Relaxed structures: Pnma Nb2C(100) on P63/mmc Na3As(10-10)

3 cells of Nb2C(100) on 1 of Na3As(10-10), with [001] along [1-210]; the film is strained by +0.9% and −3.6% in the plane and +0.9% along its normal. The learned potential PET-MAD placed the film on the substrate, for up to three pairs of terminations. DFT then relaxed up to 6 Å on each side of the interface, with the rest of the substrate held and the rest of the film rigid, and the same atoms of each slab alone.

The interface (12 As, 18 C, 36 Na and 36 Nb atoms), relaxed in r2SCAN+rVV10:
102
Lattice="5.0107 0 0 0 8.9286 0 0 0 56" pbc="T T F"
Na 5.006 6.698 7.062
Na 2.504 0.658 8.462
Na 2.503 3.798 8.462
As 2.502 6.692 8.541
As 0 2.228 9.745
Na 5.003 5.186 9.929
Na 5.01 8.2 9.933
Na 2.506 2.224 11.293
Na 2.503 6.686 11.393
Na 0 0.722 12.786
Na 0 3.742 12.786
As 0 6.697 12.786
As 2.505 2.232 14.232
Na 2.505 5.186 14.232
Na 2.505 8.206 14.232
Na 0 2.232 15.679
Na 0 6.697 15.679
Na 2.505 0.722 17.125
Na 2.505 3.742 17.125
As 2.505 6.697 17.125
As 0 2.232 18.572
Na 0 5.186 18.572
Na 0 8.206 18.572
Na 2.505 2.232 20.018
Na 2.505 6.697 20.018
Na 0 0.722 21.465
Na 0 3.742 21.465
As 0 6.697 21.465
As 2.505 2.232 22.911
Na 2.505 5.186 22.911
Na 2.505 8.206 22.911
Na 0 2.232 24.358
Na 0 6.697 24.358
Na 2.505 0.722 25.804
Na 2.505 3.742 25.804
As 2.505 6.697 25.804
As 0 2.232 27.251
Na 0 5.186 27.251
Na 0 8.206 27.251
Na 2.495 2.216 28.837
Na 2.618 6.713 29.078
Na 0.121 0.408 29.934
Na 0.117 4.051 29.918
As 0.391 6.689 31.013
As 1.044 2.241 31.659
Na 2.952 5.265 32.195
Na 2.947 8.268 32.187
Na 3.449 2.31 32.449
Nb 0.434 6.764 33.721
Nb 0.611 0.826 33.892
Nb 0.603 3.772 33.871
C 4.277 5.276 34.525
C 4.274 8.254 34.524
C 4.354 2.303 34.654
Nb 2.947 6.766 35.32
Nb 3.011 0.807 35.415
Nb 3.006 3.796 35.407
Nb 0.505 5.285 36.509
Nb 0.505 8.248 36.514
Nb 0.521 2.303 36.55
C 1.825 3.799 37.349
C 1.82 6.766 37.322
C 1.825 0.806 37.351
Nb 3.114 2.303 38.212
Nb 3.109 5.285 38.189
Nb 3.108 8.248 38.192
Nb 0.658 0.812 39.243
Nb 0.658 3.789 39.243
Nb 0.658 6.765 39.243
C 1.945 2.305 40.106
C 1.945 5.282 40.106
C 1.945 8.258 40.106
Nb 3.23 0.817 40.986
Nb 3.23 3.793 40.986
Nb 3.23 6.769 40.986
Nb 0.726 2.308 42.014
Nb 0.726 5.285 42.014
Nb 0.726 8.261 42.014
C 4.453 0.817 42.894
C 4.453 3.793 42.894
C 4.453 6.769 42.894
Nb 3.165 2.296 43.756
Nb 3.165 5.272 43.756
Nb 3.165 8.248 43.756
Nb 0.639 0.811 44.78
Nb 0.639 3.788 44.78
Nb 0.639 6.764 44.78
C 4.367 2.3 45.619
C 4.367 5.276 45.619
C 4.367 8.252 45.619
Nb 3.066 0.811 46.459
Nb 3.066 3.787 46.459
Nb 3.066 6.763 46.459
Nb 0.51 2.299 47.556
Nb 0.51 5.275 47.556
Nb 0.51 8.252 47.556
C 1.79 0.812 48.427
C 1.79 3.788 48.427
C 1.79 6.764 48.427
Nb 3.086 2.298 49.011
Nb 3.086 5.274 49.011
Nb 3.086 8.251 49.011

The slab of P63/mmc Na3As(10-10) alone (12 As and 36 Na atoms), relaxed in r2SCAN+rVV10:
48
Lattice="5.0107 0 0 0 8.9286 0 0 0 40.32" pbc="T T F"
Na 5.006 6.698 7.208
Na 2.504 0.658 8.608
Na 2.503 3.798 8.609
As 2.502 6.692 8.687
As 0 2.228 9.891
Na 5.003 5.186 10.075
Na 5.01 8.2 10.079
Na 2.506 2.224 11.439
Na 2.503 6.686 11.539
Na 0 0.722 12.932
Na 0 3.742 12.932
As 0 6.697 12.932
As 2.505 2.232 14.379
Na 2.505 5.186 14.379
Na 2.505 8.206 14.379
Na 0 2.232 15.825
Na 0 6.697 15.825
Na 2.505 0.722 17.272
Na 2.505 3.742 17.272
As 2.505 6.697 17.272
As 0 2.232 18.718
Na 0 5.186 18.718
Na 0 8.206 18.718
Na 2.505 2.232 20.165
Na 2.505 6.697 20.165
Na 0 0.722 21.611
Na 0 3.742 21.611
As 0 6.697 21.611
As 2.505 2.232 23.058
Na 2.505 5.186 23.058
Na 2.505 8.206 23.058
Na 0 2.232 24.504
Na 0 6.697 24.504
Na 2.505 0.722 25.951
Na 2.505 3.742 25.951
As 2.505 6.697 25.951
As 0 2.232 27.397
Na 0 5.186 27.397
Na 0 8.206 27.397
Na 2.506 2.226 28.794
Na 2.505 6.693 28.894
Na 0 0.721 30.247
Na 0.001 3.739 30.249
As 5.01 6.694 30.445
As 2.499 2.228 31.641
Na 2.506 5.122 31.718
Na 2.506 8.266 31.723
Na 5.007 2.226 33.112

The strained slab of Pnma Nb2C(100) alone (18 C and 36 Nb atoms), relaxed in r2SCAN+rVV10:
54
Lattice="5.0107 0 0 0 8.9286 0 0 0 28.8" pbc="T T F"
Nb 0.583 0.822 6.807
Nb 0.583 3.799 6.807
Nb 0.583 6.775 6.807
C 4.29 2.311 7.42
C 4.29 5.287 7.42
C 4.29 8.263 7.42
Nb 3.032 0.822 8.299
Nb 3.031 3.799 8.299
Nb 3.032 6.775 8.299
Nb 0.53 2.311 9.414
Nb 0.53 5.287 9.414
Nb 0.53 8.263 9.414
C 1.842 0.823 10.249
C 1.842 3.799 10.249
C 1.842 6.775 10.249
Nb 3.127 2.311 11.105
Nb 3.127 5.287 11.105
Nb 3.127 8.264 11.105
Nb 0.674 0.821 12.144
Nb 0.674 3.797 12.144
Nb 0.674 6.773 12.144
C 1.961 2.314 13.007
C 1.961 5.29 13.007
C 1.961 8.266 13.007
Nb 3.246 0.825 13.886
Nb 3.246 3.801 13.886
Nb 3.246 6.777 13.886
Nb 0.743 2.317 14.915
Nb 0.743 5.293 14.915
Nb 0.743 8.269 14.915
C 4.47 0.826 15.795
C 4.47 3.802 15.795
C 4.47 6.778 15.795
Nb 3.182 2.304 16.657
Nb 3.182 5.28 16.657
Nb 3.182 8.257 16.657
Nb 0.655 0.82 17.681
Nb 0.655 3.796 17.681
Nb 0.655 6.772 17.681
C 4.384 2.308 18.52
C 4.384 5.285 18.52
C 4.384 8.261 18.52
Nb 3.083 0.819 19.36
Nb 3.083 3.795 19.36
Nb 3.083 6.771 19.36
Nb 0.527 2.308 20.457
Nb 0.527 5.284 20.457
Nb 0.527 8.26 20.457
C 1.807 0.82 21.328
C 1.807 3.796 21.328
C 1.807 6.772 21.328
Nb 3.103 2.307 21.912
Nb 3.103 5.283 21.912
Nb 3.103 8.259 21.912

The interface (12 As, 18 C, 36 Na and 36 Nb atoms), relaxed in r2SCAN+rVV10:
102
Lattice="5.0107 0 0 0 8.9286 0 0 0 56" pbc="T T F"
Na 5.006 6.698 7.056
Na 2.504 0.658 8.456
Na 2.503 3.798 8.457
As 2.502 6.692 8.535
As 0 2.228 9.74
Na 5.003 5.186 9.924
Na 5.01 8.2 9.928
Na 2.506 2.224 11.287
Na 2.503 6.686 11.388
Na 0 0.722 12.781
Na 0 3.742 12.781
As 0 6.697 12.781
As 2.505 2.232 14.227
Na 2.505 5.186 14.227
Na 2.505 8.206 14.227
Na 0 2.232 15.674
Na 0 6.697 15.674
Na 2.505 0.722 17.12
Na 2.505 3.742 17.12
As 2.505 6.697 17.12
As 0 2.232 18.567
Na 0 5.186 18.567
Na 0 8.206 18.567
Na 2.505 2.232 20.013
Na 2.505 6.697 20.013
Na 0 0.722 21.459
Na 0 3.742 21.459
As 0 6.697 21.459
As 2.505 2.232 22.906
Na 2.505 5.186 22.906
Na 2.505 8.206 22.906
Na 0 2.232 24.352
Na 0 6.697 24.352
Na 2.505 0.722 25.799
Na 2.505 3.742 25.799
As 2.505 6.697 25.799
As 0 2.232 27.245
Na 0 5.186 27.245
Na 0 8.206 27.245
Na 2.501 2.286 28.832
Na 2.62 6.695 29.087
Na 0.126 0.455 29.906
Na 0.141 4.097 29.959
As 0.364 6.754 31.007
As 1.082 2.243 31.661
Na 2.961 5.151 32.181
Na 2.965 8.162 32.19
Na 3.487 2.183 32.434
Nb 0.444 6.649 33.718
Nb 0.627 0.707 33.858
Nb 0.633 3.663 33.884
C 4.289 5.156 34.521
C 4.292 8.139 34.523
C 4.384 2.182 34.644
Nb 2.969 6.649 35.32
Nb 3.046 0.697 35.411
Nb 3.047 3.67 35.418
Nb 0.501 2.183 36.542
Nb 0.448 5.178 36.505
Nb 0.448 8.117 36.501
C 4.153 0.689 37.318
C 4.153 3.677 37.321
C 4.115 6.649 37.299
Nb 2.879 2.184 38.204
Nb 2.851 5.163 38.174
Nb 2.851 8.134 38.173
Nb 0.35 0.694 39.23
Nb 0.35 3.67 39.23
Nb 0.35 6.646 39.23
C 1.635 2.186 40.109
C 1.635 5.162 40.109
C 1.635 8.138 40.109
Nb 2.923 0.704 40.971
Nb 2.923 3.68 40.971
Nb 2.923 6.656 40.971
Nb 0.446 2.204 41.985
Nb 0.446 5.181 41.985
Nb 0.446 8.157 41.985
C 1.732 0.721 42.848
C 1.732 3.697 42.848
C 1.732 6.673 42.848
Nb 3.017 2.209 43.727
Nb 3.017 5.185 43.727
Nb 3.017 8.161 43.727
Nb 0.511 0.721 44.756
Nb 0.511 3.697 44.756
Nb 0.511 6.673 44.756
C 4.245 2.209 45.635
C 4.245 5.185 45.635
C 4.245 8.161 45.635
Nb 2.903 0.721 46.431
Nb 2.903 3.697 46.431
Nb 2.903 6.673 46.431
Nb 0.362 2.207 47.527
Nb 0.362 5.183 47.527
Nb 0.362 8.159 47.527
C 4.106 0.72 48.396
C 4.106 3.696 48.396
C 4.106 6.672 48.396
Nb 2.805 2.209 49
Nb 2.805 5.185 49
Nb 2.805 8.161 49

The strained slab of Pnma Nb2C(100) alone (18 C and 36 Nb atoms), relaxed in r2SCAN+rVV10:
54
Lattice="5.0107 0 0 0 8.9286 0 0 0 28.8" pbc="T T F"
Nb 0.635 0.694 6.833
Nb 0.634 3.67 6.831
Nb 0.635 6.646 6.832
C 4.34 2.182 7.431
C 4.34 5.158 7.431
C 4.341 8.134 7.431
Nb 3.085 0.694 8.326
Nb 3.084 3.67 8.325
Nb 3.085 6.647 8.326
Nb 0.511 2.182 9.426
Nb 0.511 5.158 9.426
Nb 0.512 8.134 9.426
C 4.188 0.695 10.248
C 4.188 3.671 10.247
C 4.188 6.647 10.248
Nb 2.902 2.183 11.11
Nb 2.902 5.16 11.11
Nb 2.902 8.136 11.111
Nb 0.399 0.693 12.153
Nb 0.399 3.669 12.153
Nb 0.399 6.645 12.153
C 1.684 2.184 13.032
C 1.684 5.16 13.032
C 1.684 8.137 13.032
Nb 2.971 0.702 13.893
Nb 2.971 3.679 13.893
Nb 2.971 6.655 13.893
Nb 0.494 2.203 14.907
Nb 0.494 5.179 14.907
Nb 0.494 8.155 14.907
C 1.781 0.72 15.77
C 1.781 3.696 15.77
C 1.781 6.672 15.77
Nb 3.066 2.207 16.65
Nb 3.066 5.184 16.65
Nb 3.066 8.16 16.65
Nb 0.559 0.719 17.678
Nb 0.559 3.696 17.678
Nb 0.559 6.672 17.678
C 4.293 2.208 18.557
C 4.293 5.184 18.557
C 4.293 8.16 18.557
Nb 2.951 0.72 19.353
Nb 2.951 3.696 19.353
Nb 2.951 6.672 19.353
Nb 0.41 2.206 20.45
Nb 0.41 5.182 20.45
Nb 0.41 8.158 20.45
C 4.154 0.718 21.318
C 4.154 3.695 21.318
C 4.154 6.671 21.318
Nb 2.853 2.208 21.923
Nb 2.853 5.184 21.923
Nb 2.853 8.16 21.923
